Relaxed surfaces of DyNbO4 (I41/a)

Miller indices refer to the conventional cell with roughly a = 5.2 Å, c = 11.0 Å. A slab's termination, or an adsorbate's site, needn't be the most stable one. Unless it was free, the lattice is the bulk crystal's, which may come from another functional.

A (101) slab (6 Dy, 6 Nb and 24 O atoms), relaxed in r2SCAN:
36
Lattice="5.1905 0 0 -2.5953 6.0645 0 0 0 28.4068" pbc="T T F"
O 0.553 3.002 7.563
Dy 4.308 1.282 8.038
O 2.556 5.294 8.17
O 0.031 5.879 8.467
Nb 1.521 3.877 8.847
O 2.92 2.603 9.143
O 0.278 1.362 9.81
Nb -1.047 6.008 9.982
O 0.416 4.1 10.419
O 3.044 4.713 10.848
O 2.748 0.634 11.23
Dy 4.013 2.616 11.274
Dy 1.384 5.109 12.425
O 0.056 1.02 12.469
O 2.339 2.964 12.875
O -0.266 3.642 13.156
Nb 1.325 1.579 13.691
O 2.603 0.259 13.978
O 2.588 5.206 14.429
Nb -1.325 3.886 14.716
O 0.266 1.824 15.251
O 2.852 2.501 15.532
O -0.056 4.445 15.937
Dy 3.806 0.356 15.982
Dy 1.177 2.849 17.133
O 2.443 4.831 17.177
O 2.147 0.752 17.558
O -0.416 1.365 17.988
Nb -1.549 5.522 18.425
O -0.278 4.103 18.596
O 2.27 2.862 19.264
Nb 3.67 1.588 19.559
O 2.564 5.651 19.94
O 2.635 0.172 20.237
Dy 0.882 4.183 20.369
O -0.553 2.463 20.844

A (112) slab (8 Dy, 8 Nb and 32 O atoms), relaxed in r2SCAN:
48
Lattice="6.5965 0 0 0 7.3405 0 0 0 28.1962" pbc="T T F"
O 2.635 6.263 7.758
O 5.528 6.709 8.807
O 1.34 1.183 8.912
O 5.255 2.547 9.024
Nb 6.2 0.946 9.5
Nb 2.867 6.416 9.456
Dy 2.969 2.611 9.663
Dy 6.013 4.673 9.658
O 3.781 4.755 9.869
O 3.671 0.68 10.293
O 1.201 5.979 10.279
O 0.915 3.136 10.683
O 6.209 0.722 11.389
O 3.471 2.958 11.815
O 5.764 4.893 11.835
O 3.18 6.182 12.305
Nb 0.846 2.736 12.529
Dy 0.879 6.43 12.544
Dy 4.191 0.895 12.572
Nb 4.068 4.573 12.588
O 1.829 1.187 12.877
O 5.764 2.514 13.329
O 1.546 4.305 13.306
O 5.516 6.706 13.772
O 4.063 4.305 14.424
O 3.815 1.157 14.867
O 1.436 6.706 14.89
O 1.153 2.483 15.319
Dy 5.388 2.775 15.624
Nb 5.51 6.438 15.608
Nb 2.136 0.934 15.667
Dy 2.103 4.581 15.652
O 6.399 4.828 15.891
O 6.108 0.712 16.381
O 3.815 6.118 16.361
O 3.37 2.948 16.808
O 2.068 0.535 17.513
O 5.908 2.99 17.903
O 1.782 5.032 17.917
O 5.798 6.256 18.327
Dy 0.013 1.059 18.533
Dy 3.566 6.338 18.538
Nb 3.379 2.725 18.696
Nb 0.115 4.595 18.74
O 4.324 1.123 19.173
O 1.643 2.487 19.284
O 4.05 4.301 19.389
O 0.347 4.748 20.438

A (114) slab (10 Dy, 10 Nb and 40 O atoms), relaxed in r2SCAN:
60
Lattice="7.3405 0 0 3.6703 9.1611 0 0 0 28.6796" pbc="T T F"
O 6.649 1.757 8.092
Nb 7.902 1.676 9.404
Dy 4.665 1.807 9.415
O 2.409 2.445 9.426
O 7.811 4.388 9.607
O 4.703 4.147 9.717
O 4.429 9.055 9.678
O 8.188 8.768 9.824
Dy 2.568 4.553 10.43
Nb 6.286 4.877 10.523
O 6.232 6.715 10.536
O 6.5 2.197 10.59
Nb 8.208 8.012 11.476
O 8.739 6.197 11.567
Dy 4.665 8.015 11.635
O 4.191 1.621 11.691
O 1.148 1.137 12.037
O 4.211 5.701 11.992
O 9.796 8.764 12.15
O 6.573 4.275 12.306
O 2.358 3.684 12.39
O 6.686 8.458 12.586
Dy 6.368 1.903 12.741
Nb 2.694 1.85 12.763
Nb 4.616 5.037 13.704
Dy 8.26 5.046 13.721
O 4.768 3.161 13.907
O 4.302 7.784 13.997
O 8.039 2.746 14.17
O 8.527 7.264 14.284
O 6.154 5.853 14.396
O 2.972 1.21 14.509
O 3.038 5.334 14.682
O 6.243 0.795 14.773
Dy 6.421 8.071 14.959
Nb 10.065 8.08 14.975
Nb 0.977 2.107 15.917
Dy 4.643 2.053 15.939
O 7.995 4.659 16.094
O 1.313 0.272 16.29
O 8.108 8.842 16.374
O 4.885 4.354 16.53
O 2.523 2.82 16.643
O 3.13 7.417 16.687
O 6.82 2.335 16.989
Dy 2.676 5.103 17.044
O 5.942 6.921 17.112
Nb 6.473 5.105 17.203
O 4.51 1.759 18.09
O 8.449 6.402 18.144
Nb 8.395 8.24 18.157
Dy 4.772 8.565 18.249
O 6.493 4.349 18.856
O 2.911 4.063 19.002
O 9.978 8.97 18.962
O 6.87 8.73 19.072
O 1.261 1.512 19.254
Dy 6.345 2.149 19.264
Nb 3.109 2.28 19.276
O 4.362 2.199 20.587

A (001) slab (4 Dy, 4 Nb and 16 O atoms), relaxed in r2SCAN:
24
Lattice="5.1905 0 0 0 5.1905 0 0 0 25.53" pbc="T T F"
O 4.181 0.124 7.736
O 1.009 2.471 7.736
Nb 0 1.298 8.713
Dy 2.595 3.893 8.694
O 1.352 0.271 9.604
O 3.839 2.324 9.604
O 1.271 2.908 10.426
O 3.92 4.878 10.426
Dy 2.595 1.298 11.385
Nb 0 3.893 11.393
O 4.255 2.598 12.369
O 0.935 5.188 12.369
O 1.66 2.598 13.161
O 3.531 5.188 13.161
Dy 0 1.298 14.145
Nb 2.595 3.893 14.137
O 3.866 2.908 15.104
O 1.324 4.878 15.104
O 3.947 0.271 15.926
O 1.244 2.324 15.926
Nb 2.595 1.298 16.817
Dy 0 3.893 16.836
O 1.586 0.124 17.794
O 3.605 2.471 17.794

A (111) slab (12 Dy, 12 Nb and 48 O atoms), relaxed in r2SCAN:
72
Lattice="7.3405 0 0 -3.6703 11.5603 0 0 0 27.2669" pbc="T T F"
O 3.102 2.736 7.869
O 1.308 9.192 8.173
O 1.281 0.354 8.545
O 4.644 0.494 8.528
Nb 2.966 1.346 8.884
Dy 6.677 1.276 8.965
O -1.247 8.138 9.41
O 0.608 2.964 9.638
Nb 1.116 10.013 9.677
Dy -2.471 9.965 9.813
O 2.828 10.888 9.961
O 0.534 5.891 10.121
O -0.586 10.815 10.288
O 4.699 5.676 10.395
Nb -1.054 6.732 10.565
O 3.217 1.996 10.659
Dy 2.596 6.658 10.732
O 1.389 8.572 10.918
O 6.11 1.803 11.095
Nb 0.796 3.591 11.343
O 4.267 8.305 11.326
O 2.411 4.569 11.5
Dy 4.486 3.637 11.577
O -2.845 11.051 11.832
O -0.768 4.413 12.027
Nb 6.529 0.368 12.256
O 1.256 10.99 12.301
Dy 2.847 0.448 12.364
O -0.744 7.263 12.378
O 1.143 2.166 12.546
O 2.453 6.985 12.893
Nb -2.649 8.809 13.094
O 4.284 2.064 13.213
Dy 0.962 8.79 13.176
O -1.084 9.807 13.227
O 4.235 4.822 13.538
O 3.106 9.605 13.729
O 1.084 4.62 14.04
O 6.727 0.803 14.054
Dy -0.962 5.637 14.091
Nb 2.649 5.619 14.173
O 4.888 7.443 14.374
O 2.527 0.701 14.721
Dy 0.823 2.419 14.903
O 0.744 7.165 14.889
Nb 4.482 2.499 15.011
O 6.084 3.438 14.966
O 0.768 10.014 15.24
O 2.845 3.376 15.435
Dy 2.854 10.79 15.69
O -2.411 9.859 15.767
O 3.073 6.122 15.941
Nb -0.796 10.836 15.923
O 4.901 1.064 16.172
O -1.389 5.855 16.349
Dy 4.745 7.77 16.535
O 0.454 0.871 16.608
Nb 1.054 7.695 16.702
O 2.641 8.751 16.872
O 0.586 3.613 16.979
O -0.534 8.537 17.146
O 4.513 3.539 17.306
Dy 2.471 4.463 17.454
Nb -1.116 4.414 17.59
O -0.608 11.463 17.629
O 1.247 6.29 17.857
Dy 4.334 1.591 18.302
Nb 0.704 1.521 18.383
O 6.367 2.373 18.738
O 2.39 2.513 18.722
O -1.308 5.236 19.094
O 0.568 0.131 19.398

A (213) slab (12 Dy, 12 Nb and 48 O atoms), relaxed in r2SCAN:
72
Lattice="6.5965 0 0 2.0421 11.4253 0 0 0 27.9261" pbc="T T F"
O 3.989 8.761 7.045
O 2.735 11.209 8.28
O 3.889 1.623 8.538
Nb 3.386 9.331 8.549
O 8.126 8.957 8.895
Dy 7.22 11.081 8.947
O 1.161 3.389 9.243
Dy 1.743 1.262 9.47
O 3.661 4.68 9.532
O 4.936 10.503 9.736
Nb 4.66 2.852 9.866
O 3.846 8.033 9.959
O 5.967 1.423 10.079
O 7.412 6.098 10.222
Nb 1.885 4.578 10.406
Dy 5.081 6.215 10.805
O 3.213 2.432 10.892
Dy 1.756 8.036 11.045
O 7.568 10.401 11.032
O 5.62 4.011 11.081
O 6.067 8.222 11.449
Nb 4.991 9.719 11.539
O 1.358 0.634 11.646
O 3.038 6.068 11.81
Nb 6.208 0.255 12.237
O 1.557 3.936 12.21
O 3.371 9.216 12.284
O 5.178 1.722 12.707
O 5.596 11.021 12.761
Dy 2.851 1.887 13.002
O 5.611 5.968 13.045
Dy 6.131 3.708 13.325
O 1.436 7.462 13.369
Nb 2.708 5.418 13.617
O 3.781 3.906 13.714
O 8.238 10.679 13.831
O 0.871 1.842 14.096
O 5.328 8.614 14.213
Nb 6.401 7.102 14.309
O 1.076 5.058 14.557
Dy 2.978 8.812 14.601
O 3.498 6.553 14.881
Dy 6.258 10.633 14.924
O 3.513 1.499 15.165
O 3.93 10.799 15.219
O 5.738 3.304 15.642
Nb 0.859 0.84 15.69
O 7.551 8.585 15.716
O 6.07 6.452 16.116
O 5.709 0.461 16.281
Nb 4.117 2.801 16.387
O 3.041 4.298 16.477
O 3.489 8.509 16.846
O 1.541 2.119 16.894
Dy 7.353 4.484 16.881
O 5.896 10.088 17.034
Dy 4.027 6.306 17.121
Nb 7.224 7.943 17.52
O 1.697 6.423 17.704
O 3.142 11.097 17.848
O 5.263 4.488 17.967
Nb 4.448 9.669 18.06
O 4.173 2.017 18.19
O 5.448 7.84 18.394
Dy 7.366 11.259 18.456
O 7.947 9.131 18.683
Dy 1.889 1.439 18.979
O 0.982 3.563 19.032
Nb 5.722 3.189 19.377
O 5.219 10.897 19.388
O 6.374 1.311 19.646
O 5.119 3.76 20.881

A (123) slab (12 Dy, 12 Nb and 48 O atoms), relaxed in r2SCAN:
72
Lattice="6.5965 0 0 -2.0421 11.4253 0 0 0 27.2303" pbc="T T F"
O 0.856 4.783 7.471
O 3.905 3.334 7.715
O 1.447 2.092 8.181
Dy 5.323 5.081 8.157
O 4.013 0.186 8.395
Nb 2.043 3.796 8.445
Nb 4.792 1.836 8.928
O 3.278 5.79 8.883
O 5.791 3.551 9.469
O -1.113 9.636 9.467
Dy 1.839 0.394 9.562
O 1.577 8.304 9.607
O 6.146 0.752 9.785
O -0.672 6.505 9.789
Dy 3.137 10.009 9.954
O 3.457 1.99 10.128
O 1.804 4.115 10.314
Nb -0.122 8.246 10.322
Nb 3.046 6.393 10.682
O 3.846 8.056 11.044
O 1.107 10.547 10.963
Dy -0.162 4.686 11.406
O 4.085 5.129 11.586
O 1.476 1.227 11.681
O 1.445 6.415 11.68
O 5.439 2.686 11.955
Dy 3.094 3.033 12.035
O 3.719 10.748 11.983
O -0.252 8.454 12.201
Nb 6.333 1.117 12.347
Nb 1.069 10.734 12.844
O 1.171 3.678 13.028
O 3.824 1.02 13.139
Dy 4.397 9.012 13.381
O -0.541 5.663 13.51
O 2.072 9.325 13.515
O 3.422 6.984 13.715
O -0.561 10.646 13.72
Dy 1.098 7.297 13.849
O 3.712 3.865 14.091
O 6.366 1.206 14.202
Nb 4.426 5.576 14.386
Nb 1.203 3.768 14.883
O -0.85 7.855 15.029
Dy 4.443 1.851 15.195
O 1.775 5.562 15.247
O 2.097 2.198 15.275
O -0.536 3.658 15.55
O 4.05 9.894 15.551
O 1.409 11.181 15.644
Dy 1.102 0.198 15.824
O 1.648 8.254 16.186
O 4.387 5.763 16.267
Nb 2.448 9.916 16.548
O 5.732 0.77 16.916
Nb -0.98 8.064 16.908
O 4.079 2.894 17.102
Dy 2.358 6.3 17.276
O 1.39 4.132 17.445
O -0.43 9.805 17.441
O 3.917 8.005 17.623
Dy 5.698 4.49 17.668
O 1.746 1.333 17.761
O 0.011 6.673 17.763
Nb 2.744 3.048 18.302
O 2.217 10.519 18.347
Nb 5.494 1.088 18.785
O 3.524 4.699 18.835
O 6.089 2.792 19.049
Dy 0.172 11.229 19.073
O 3.632 1.55 19.515
O 0.085 0.101 19.76

A (110) slab (6 Dy, 6 Nb and 24 O atoms), relaxed in r2SCAN:
36
Lattice="6.5965 0 0 -2.5122 6.0994 0 0 0 27.6591" pbc="T T F"
O 4.213 2.482 7.919
O 1.762 2.251 9.242
Nb 3.471 3.114 9.343
Dy 1.327 0.045 9.445
O 3.491 5.106 9.388
O -0.519 3.987 9.619
O 4.224 2.167 10.823
Nb 0.369 3.077 10.938
O 0.221 1.147 10.962
Dy 4.914 0.007 11.207
O 0.071 5.92 11.286
O 2.032 3.87 11.362
O -0.56 3.363 12.571
O 4.013 5.319 12.68
Nb 1.611 0.047 12.888
Dy 3.709 3.03 12.941
O 1.737 1.862 13.221
O 4.279 0.77 13.251
O 2.347 4.238 14.438
O -0.195 5.329 14.408
Dy 0.375 3.069 14.718
Nb 2.473 6.052 14.771
O 0.071 0.78 14.979
O 4.645 2.736 15.088
O 2.052 2.229 16.297
O 4.013 0.179 16.374
Dy -0.829 6.092 16.452
Nb 3.715 3.022 16.721
O 3.863 4.953 16.697
O -0.14 3.933 16.836
O 4.603 2.112 18.04
Dy 2.757 6.054 18.214
O 0.593 0.993 18.271
Nb 0.613 2.985 18.317
O 2.323 3.848 18.417
O -0.128 3.618 19.74
